Relaxed structures from a DFT study of the aqueous cleavage of the Si-O bond of SiH3-OSiH3 (a cluster model of hydrogen silsesquioxane) by F⁻; 3 further explicit waters

They can include metastable forms and fragments. Learned potentials proposed many of the starting structures.

The reactants' complex (1 F, 12 H, 4 O and 2 Si atoms, charge -1, singlet), relaxed in B3LYP-D4 in a continuum of water:
19
pbc="F F F"
Si 1.133 -1.115 -1.196
O -0.415 -1.252 -0.627
Si -1.985 -1.234 -1.154
F 0.089 1.747 1.934
O -1.145 2.234 -0.296
O 2.587 1.733 1.246
O -0.355 -0.794 2.296
H 1.434 -2.244 -2.108
H 2.04 -1.147 -0.029
H 1.281 0.167 -1.927
H -2.842 -0.837 -0.017
H -2.13 -0.277 -2.277
H -2.356 -2.593 -1.615
H -0.53 1.98 -0.998
H -0.657 2.04 0.554
H 2.818 0.8 1.13
H 1.625 1.725 1.516
H -0.192 0.184 2.188
H -0.4 -1.117 1.38

The products' complex (1 F, 12 H, 4 O and 2 Si atoms, charge -1, singlet), relaxed in B3LYP-D4 in a continuum of water:
19
pbc="F F F"
Si -1.779 1.681 -0.571
O -0.928 0.375 -1.109
Si 1.667 0.699 1.498
F 1.808 1.287 3.165
O 1.017 -2.685 -0.453
O -1.711 -2.254 -1.202
O 1.464 0.019 -0.22
H -3.125 1.601 -1.187
H -1.916 1.675 0.909
H -1.127 2.955 -0.973
H 1.317 2.074 1.034
H 3.103 0.296 1.515
H 0.587 -0.236 1.913
H 1.248 -1.728 -0.359
H 0.069 -2.664 -0.7
H -1.527 -1.285 -1.164
H -2.31 -2.422 -0.459
H 0.034 0.251 -0.785
H 2.111 0.363 -0.854

An intermediate (1 F, 12 H, 4 O and 2 Si atoms, charge -1, singlet), relaxed in B3LYP-D4 in a continuum of water:
19
pbc="F F F"
Si 1.775 -1.134 -2.305
O 0.922 -0.351 -1.158
Si 1.155 -0.233 0.649
F 1.341 -0.084 2.455
O -1.614 0.491 -1.483
O -1.141 0.66 3.375
O -2.555 1.233 1.005
H 3.157 -0.595 -2.433
H 1.088 -0.978 -3.614
H 1.895 -2.592 -2.015
H 0.831 1.215 0.61
H 2.573 -0.687 0.57
H 0.085 -1.238 0.89
H -0.679 0.153 -1.43
H -2.132 -0.258 -1.814
H -1.609 0.846 2.531
H -0.237 0.397 3.103
H -2.196 0.96 0.124
H -2.658 2.194 0.94

A reactant or product on its own (6 H, 1 O and 2 Si atoms, singlet), relaxed in B3LYP-D4 in a continuum of water:
9
pbc="F F F"
Si -0.188 1.116 -1.108
O 0.311 0.288 0.223
Si 0.234 -1.075 1.139
H 0.603 0.69 -2.288
H -1.626 0.852 -1.357
H 0.024 2.56 -0.858
H 0.713 -0.742 2.499
H -1.166 -1.562 1.203
H 1.095 -2.127 0.547
